Relaxed structures from a DFT study of interstitial S inside the layer in free-standing monolayer WS2 (2H) under 2% biaxial compression

They can include metastable forms and reference structures, such as a clean host or a free molecule. Learned potentials proposed many of the starting structures, and made any amorphous part.

A slab (S73W36, charge +2), relaxed in rev-vdW-DF2:
109
Lattice="18.6587 0 0 -9.3293 16.1589 0 0 0 19" pbc="T T F"
S 0.118 1.864 7.837
S 15.431 1.864 7.838
S -1.555 4.688 7.811
S 7.775 15.125 7.837
S -7.602 15.161 7.811
S 4.492 15.161 7.811
S 3.16 1.791 7.91
S 6.237 1.796 7.927
S 9.312 1.796 7.927
S 12.389 1.791 7.911
S 1.576 4.534 7.91
S 4.68 4.497 7.925
S 7.775 4.492 7.928
S 10.869 4.497 7.926
S 13.973 4.534 7.911
S -3.126 7.244 7.924
S 0.017 7.244 7.924
S 3.119 7.196 7.927
S 6.223 7.18 7.928
S 9.326 7.18 7.928
S 12.43 7.196 7.927
S -4.657 9.879 7.932
S -1.555 9.892 7.935
S 1.547 9.879 7.932
S 4.657 9.859 7.927
S 7.774 9.858 7.926
S 10.892 9.859 7.927
S -6.174 12.523 7.924
S 3.064 12.523 7.924
S 6.191 12.527 7.911
S 9.358 12.527 7.91
S -3.095 12.56 7.934
S -0.015 12.56 7.935
S -4.603 15.244 7.924
S 1.493 15.244 7.924
S -1.555 15.252 7.932
S 17.104 0.898 9.261
W 6.243 0.002 9.534
W 9.306 0.002 9.534
W 1.616 2.729 9.497
W 4.686 2.697 9.522
W 7.775 2.7 9.532
W 10.863 2.697 9.522
W 13.932 2.729 9.498
W -1.555 3.054 9.474
W 3.123 5.403 9.522
W 6.226 5.39 9.53
W 9.323 5.39 9.53
W 12.425 5.403 9.522
W -3.115 5.45 9.512
W 0.006 5.45 9.512
W -1.555 8.106 9.533
W 1.568 8.098 9.534
W 4.671 8.076 9.532
W 7.774 8.072 9.53
W 10.878 8.076 9.532
W 13.981 8.098 9.534
W -3.107 10.774 9.541
W -0.003 10.774 9.541
W 3.1 10.752 9.534
W 6.212 10.752 9.522
W 9.337 10.752 9.522
W 12.449 10.752 9.534
W -7.722 13.429 9.512
W 4.612 13.429 9.512
W 7.774 13.395 9.497
W -4.642 13.453 9.533
W -1.555 13.463 9.541
W 1.532 13.453 9.533
W -9.016 15.978 9.473
W 5.907 15.978 9.474
W -6.161 16.132 9.512
W 3.052 16.132 9.512
S 0.052 1.826 11.056
S 3.131 1.796 11.108
S 6.227 1.802 11.134
S 9.322 1.802 11.134
S 12.418 1.796 11.109
S 15.497 1.825 11.056
S 1.566 4.506 11.108
S 4.671 4.492 11.125
S 7.774 4.493 11.134
S 10.878 4.492 11.125
S 13.983 4.507 11.109
S -3.124 7.22 11.132
S 0.014 7.22 11.132
S 3.119 7.185 11.134
S 6.224 7.179 11.134
S 9.325 7.179 11.134
S 12.43 7.185 11.134
S -4.663 9.876 11.144
S -1.555 9.883 11.145
S 1.553 9.876 11.144
S 4.666 9.865 11.134
S 7.774 9.867 11.125
S 10.882 9.865 11.134
S -6.193 12.537 11.132
S 3.083 12.537 11.132
S 6.21 12.55 11.108
S 9.339 12.55 11.108
S -3.103 12.564 11.145
S -0.007 12.564 11.145
S 7.775 15.201 11.056
S -4.625 15.254 11.132
S -1.555 15.259 11.144
S 1.515 15.254 11.132
S -1.555 4.628 11.189
S -7.654 15.191 11.189
S 4.544 15.191 11.189

A slab (S73W36, charge +1, net moment 1 μB), relaxed in rev-vdW-DF2:
109
Lattice="18.6587 0 0 -9.3293 16.1589 0 0 0 19" pbc="T T F"
S 0.301 1.969 7.715
S 15.247 1.969 7.713
S 7.775 14.913 7.715
S -1.555 4.75 7.802
S -7.548 15.131 7.802
S 4.438 15.13 7.802
S 3.23 1.803 7.967
S 12.319 1.802 7.967
S 1.621 4.589 7.967
S 13.928 4.589 7.967
S -3.135 7.274 8.012
S 0.025 7.274 8.012
S -6.152 12.5 8.013
S 3.042 12.5 8.012
S 6.166 12.461 7.967
S 9.383 12.461 7.967
S -4.573 15.237 8.013
S 1.462 15.237 8.012
S 6.257 1.8 8.054
S 9.292 1.8 8.054
S 4.703 4.511 8.055
S 7.775 4.498 8.083
S 10.846 4.511 8.055
S 3.132 7.212 8.055
S 6.227 7.177 8.083
S 9.322 7.177 8.083
S 12.417 7.212 8.055
S 4.65 9.84 8.055
S 7.774 9.831 8.056
S 10.899 9.84 8.055
S -4.655 9.88 8.054
S -1.555 9.902 8.05
S 1.545 9.88 8.054
S -3.087 12.555 8.05
S -0.023 12.554 8.05
S -1.555 15.25 8.054
S 17.103 0.898 8.681
W 5.942 15.998 9.349
W -1.554 3.014 9.35
W -9.052 15.999 9.35
W 1.641 2.743 9.505
W 13.908 2.743 9.504
W -3.111 5.441 9.547
W 0.001 5.441 9.547
W -7.727 13.438 9.547
W 4.617 13.437 9.547
W 7.774 13.366 9.505
W -6.172 16.132 9.547
W 3.062 16.132 9.547
W 4.694 2.696 9.634
W 10.855 2.696 9.634
W 3.127 5.41 9.634
W 12.422 5.41 9.634
W -1.555 8.103 9.63
W 6.207 10.746 9.635
W 9.342 10.746 9.635
W -4.644 13.454 9.63
W 1.534 13.454 9.63
W 6.241 0 9.651
W 9.308 0 9.651
W 7.775 2.698 9.676
W 6.226 5.39 9.683
W 9.323 5.39 9.683
W -4.675 8.098 9.652
W 1.566 8.098 9.652
W 4.669 8.077 9.676
W 7.775 8.072 9.683
W 10.88 8.077 9.676
W -6.209 10.754 9.652
W -3.107 10.774 9.662
W -0.003 10.774 9.662
W 3.099 10.754 9.652
W -1.555 13.462 9.662
S -0.017 1.785 10.911
S 15.567 1.785 10.91
S 7.775 15.281 10.911
S 3.087 1.782 11.16
S 12.462 1.782 11.16
S -1.555 4.516 11.158
S 1.532 4.475 11.16
S 14.017 4.475 11.16
S -3.109 7.174 11.214
S -0.001 7.174 11.214
S -6.225 12.573 11.214
S 3.115 12.573 11.214
S 6.219 12.595 11.16
S 9.329 12.595 11.16
S -7.751 15.248 11.158
S 4.641 15.247 11.158
S -4.672 15.264 11.214
S 1.562 15.264 11.214
S 6.213 1.792 11.262
S 9.336 1.791 11.262
S 4.651 4.481 11.253
S 7.775 4.487 11.286
S 10.898 4.481 11.253
S 3.103 7.178 11.262
S 6.218 7.183 11.287
S 9.331 7.183 11.287
S 12.446 7.178 11.262
S -4.662 9.877 11.263
S -1.555 9.869 11.258
S 1.552 9.877 11.263
S 4.664 9.882 11.262
S 7.774 9.891 11.253
S 10.885 9.882 11.262
S -3.114 12.571 11.258
S 0.004 12.571 11.258
S -1.555 15.258 11.263

A slab (S73W36), relaxed in rev-vdW-DF2:
109
Lattice="18.6587 0 0 -9.3293 16.1589 0 0 0 19" pbc="T T F"
S 0.419 2.039 7.657
S 15.129 2.038 7.657
S -1.555 4.776 7.72
S 7.775 14.776 7.657
S -7.526 15.118 7.72
S 4.416 15.118 7.72
S 3.281 1.824 7.951
S 12.268 1.824 7.951
S 1.666 4.623 7.951
S 13.883 4.623 7.951
S -3.143 7.286 7.998
S 0.034 7.285 7.998
S -1.555 9.906 8.045
S 6.159 12.405 7.95
S 9.39 12.405 7.951
S -6.147 12.487 7.997
S 3.037 12.487 7.998
S -3.083 12.553 8.045
S -0.027 12.553 8.045
S -4.558 15.238 7.998
S 1.449 15.238 7.998
S 6.271 1.811 8.083
S 9.278 1.811 8.083
S 4.722 4.521 8.097
S 7.774 4.505 8.141
S 10.827 4.521 8.097
S 3.149 7.218 8.084
S 6.233 7.174 8.141
S 9.315 7.174 8.141
S 12.4 7.218 8.083
S 4.653 9.823 8.083
S 7.774 9.809 8.097
S 10.896 9.823 8.083
S -4.66 9.878 8.061
S 1.55 9.878 8.061
S -1.555 15.255 8.061
S 17.103 0.898 8.156
W -1.555 2.962 9.168
W -9.096 16.025 9.168
W 5.987 16.024 9.168
W 1.682 2.767 9.468
W 13.867 2.767 9.467
W -3.105 5.429 9.499
W -0.004 5.429 9.499
W 7.774 13.318 9.467
W -7.736 13.449 9.499
W 4.626 13.448 9.499
W -6.185 16.134 9.499
W 3.076 16.134 9.499
W -1.555 8.1 9.615
W -4.647 13.456 9.615
W 1.538 13.456 9.615
W 4.703 2.694 9.661
W 7.775 2.696 9.721
W 10.846 2.694 9.661
W 3.13 5.419 9.661
W 6.226 5.39 9.742
W 9.323 5.39 9.742
W 12.419 5.419 9.661
W -4.673 8.097 9.66
W 1.563 8.097 9.66
W 4.667 8.078 9.721
W 7.774 8.071 9.742
W 10.882 8.078 9.721
W 6.201 10.739 9.661
W 9.347 10.739 9.661
W -6.209 10.757 9.66
W -3.106 10.775 9.66
W -0.004 10.775 9.66
W 3.099 10.757 9.66
W -1.555 13.461 9.66
W -3.091 16.157 9.66
W -0.019 16.157 9.66
S -0.056 1.763 10.746
S 15.605 1.763 10.745
S 7.775 15.326 10.745
S -1.555 4.432 11.049
S -7.824 15.29 11.049
S 4.714 15.289 11.049
S 3.065 1.761 11.145
S 12.484 1.761 11.145
S 1.503 4.467 11.145
S 14.046 4.467 11.145
S 6.213 12.624 11.145
S 9.336 12.624 11.145
S -3.093 7.142 11.191
S -0.017 7.142 11.192
S -6.246 12.603 11.191
S 3.136 12.603 11.191
S -4.708 15.267 11.191
S 1.598 15.267 11.191
S 6.206 1.773 11.291
S 9.343 1.773 11.291
S 4.636 4.472 11.292
S 7.775 4.477 11.343
S 10.913 4.472 11.291
S 3.084 7.182 11.292
S 6.21 7.187 11.343
S 9.339 7.187 11.343
S 12.465 7.182 11.291
S -4.654 9.881 11.268
S -1.555 9.861 11.251
S 1.545 9.881 11.269
S 4.652 9.897 11.291
S 7.774 9.908 11.291
S 10.897 9.898 11.291
S -3.122 12.575 11.251
S 0.012 12.575 11.251
S -1.555 15.249 11.269

A slab (S73W36, charge -1, net moment 1 μB), relaxed in rev-vdW-DF2:
109
Lattice="18.6587 0 0 -9.3293 16.1589 0 0 0 19" pbc="T T F"
S 7.769 15.286 6.872
S -0.003 1.802 8.884
S 3.107 1.81 8.885
S 6.217 1.812 8.883
S 9.329 1.812 8.883
S 12.439 1.81 8.885
S 15.549 1.802 8.884
S -1.556 4.496 8.883
S 1.552 4.501 8.883
S 4.664 4.502 8.882
S 7.773 4.504 8.881
S 10.882 4.502 8.882
S 13.994 4.501 8.883
S -3.111 7.197 8.881
S -0.002 7.196 8.881
S 3.109 7.197 8.883
S 6.22 7.197 8.881
S 9.326 7.197 8.881
S 12.437 7.197 8.883
S -4.667 9.891 8.88
S -1.557 9.891 8.879
S 1.554 9.891 8.881
S 4.664 9.893 8.882
S 7.773 9.891 8.883
S 10.881 9.893 8.882
S -6.229 12.588 8.884
S -3.112 12.584 8.881
S -0.001 12.584 8.881
S 3.115 12.588 8.883
S 6.224 12.588 8.882
S 9.322 12.589 8.882
S -7.783 15.279 8.883
S -4.67 15.277 8.883
S -1.557 15.277 8.884
S 1.557 15.277 8.883
S 4.671 15.28 8.884
S 7.773 15.277 8.868
W 3.107 0.017 10.484
W 6.217 0.015 10.482
W 9.328 0.015 10.482
W 12.438 0.017 10.484
W 15.571 0.001 10.491
W 18.633 0.001 10.49
W -1.556 2.703 10.484
W 1.555 2.708 10.483
W 4.663 2.709 10.482
W 7.773 2.711 10.481
W 10.883 2.708 10.482
W 13.991 2.707 10.483
W -3.109 5.4 10.48
W -0.004 5.4 10.48
W 3.108 5.401 10.481
W 6.219 5.401 10.481
W 9.326 5.4 10.481
W 12.438 5.401 10.481
W -4.666 8.095 10.479
W -1.556 8.097 10.479
W 1.553 8.095 10.479
W 4.664 8.095 10.481
W 7.773 8.095 10.481
W 10.882 8.095 10.481
W -6.221 10.79 10.48
W -3.11 10.787 10.479
W -0.003 10.787 10.479
W 3.108 10.79 10.48
W 6.22 10.787 10.482
W 9.326 10.788 10.482
W -7.782 13.485 10.485
W -4.669 13.48 10.481
W -1.557 13.481 10.48
W 1.556 13.48 10.481
W 4.669 13.484 10.484
W 7.773 13.51 10.489
S -0.004 1.808 12.086
S 3.108 1.811 12.081
S 6.218 1.812 12.081
S 9.328 1.812 12.081
S 12.437 1.811 12.081
S 15.55 1.809 12.087
S -1.557 4.501 12.079
S 1.552 4.504 12.08
S 4.664 4.504 12.081
S 7.773 4.504 12.081
S 10.882 4.504 12.08
S 13.994 4.504 12.08
S -3.112 7.198 12.078
S -0.002 7.198 12.078
S 3.107 7.198 12.078
S 6.219 7.197 12.08
S 9.326 7.197 12.08
S 12.438 7.198 12.078
S -4.666 9.89 12.078
S -1.557 9.89 12.08
S 1.553 9.89 12.078
S 4.662 9.892 12.079
S 7.773 9.89 12.079
S 10.883 9.892 12.079
S -6.225 12.585 12.079
S -3.111 12.583 12.079
S -0.003 12.583 12.078
S 3.112 12.585 12.079
S 6.22 12.586 12.086
S 9.326 12.586 12.086
S -7.779 15.276 12.087
S -4.668 15.275 12.08
S -1.557 15.275 12.079
S 1.554 15.275 12.08
S 4.666 15.275 12.087
S 7.773 15.276 12.128

A slab (S73W36, charge -2), relaxed in rev-vdW-DF2:
109
Lattice="18.6587 0 0 -9.3293 16.1589 0 0 0 19" pbc="T T F"
S 15.55 1.793 6.78
S 15.549 1.795 8.818
S -0.011 1.803 8.919
S 3.106 1.794 8.92
S 6.219 1.796 8.926
S 9.333 1.794 8.92
S 12.45 1.803 8.918
S -1.554 4.475 8.918
S 1.557 4.49 8.923
S 4.664 4.491 8.922
S 7.775 4.491 8.922
S 10.882 4.49 8.923
S 13.993 4.475 8.918
S -3.11 7.17 8.921
S -0.003 7.18 8.92
S 3.111 7.18 8.922
S 6.219 7.182 8.922
S 9.328 7.18 8.922
S 12.442 7.179 8.92
S -4.664 9.874 8.924
S -1.556 9.874 8.924
S 1.555 9.875 8.926
S 4.667 9.874 8.922
S 7.772 9.874 8.922
S 10.884 9.875 8.926
S -6.22 12.569 8.924
S -3.11 12.568 8.922
S 0 12.569 8.924
S 3.11 12.572 8.92
S 6.219 12.565 8.923
S 9.329 12.572 8.921
S -7.785 15.267 8.922
S -4.666 15.261 8.924
S -1.554 15.261 8.924
S 1.565 15.267 8.921
S 4.677 15.267 8.918
S 7.762 15.267 8.919
W 3.104 -0.001 10.521
W 6.219 0 10.522
W 9.335 -0.001 10.521
W 12.448 0.006 10.518
W 18.649 0.005 10.519
W 15.549 0.087 10.515
W 14.069 2.65 10.515
W 17.028 2.65 10.515
W 1.559 2.701 10.52
W 4.662 2.692 10.523
W 7.777 2.692 10.523
W 10.88 2.701 10.519
W 0.009 5.387 10.519
W 3.11 5.387 10.522
W 6.219 5.389 10.522
W 9.328 5.387 10.522
W 12.43 5.386 10.519
W 15.549 5.376 10.518
W -4.661 8.075 10.521
W -1.559 8.075 10.521
W 1.553 8.078 10.523
W 4.667 8.078 10.522
W 7.772 8.078 10.522
W 10.886 8.078 10.523
W -6.219 10.773 10.522
W -3.11 10.775 10.522
W -0.001 10.773 10.522
W 3.11 10.775 10.523
W 6.219 10.772 10.523
W 9.328 10.775 10.523
W -7.776 13.471 10.521
W -4.663 13.464 10.522
W -1.557 13.464 10.522
W 1.556 13.471 10.521
W 4.669 13.458 10.52
W 7.77 13.458 10.52
S -0.019 1.803 12.113
S 3.105 1.793 12.122
S 6.22 1.795 12.119
S 9.334 1.793 12.122
S 12.458 1.803 12.112
S -1.558 4.469 12.112
S 1.556 4.489 12.119
S 4.664 4.49 12.122
S 7.775 4.49 12.122
S 10.883 4.489 12.118
S 13.997 4.469 12.112
S -3.11 7.168 12.118
S -0.005 7.178 12.122
S 3.111 7.181 12.122
S 6.219 7.182 12.123
S 9.328 7.181 12.122
S 12.443 7.178 12.122
S -4.665 9.874 12.12
S -1.555 9.874 12.12
S 1.554 9.875 12.119
S 4.666 9.874 12.122
S 7.773 9.874 12.122
S 10.885 9.875 12.119
S -6.221 12.569 12.12
S -3.11 12.568 12.123
S 0.001 12.569 12.12
S 3.11 12.574 12.122
S 6.219 12.567 12.119
S 9.328 12.574 12.122
S -7.786 15.268 12.118
S -4.666 15.262 12.12
S -1.554 15.262 12.12
S 1.566 15.268 12.118
S 4.68 15.274 12.112
S 7.758 15.273 12.112
S 15.549 1.796 12.22
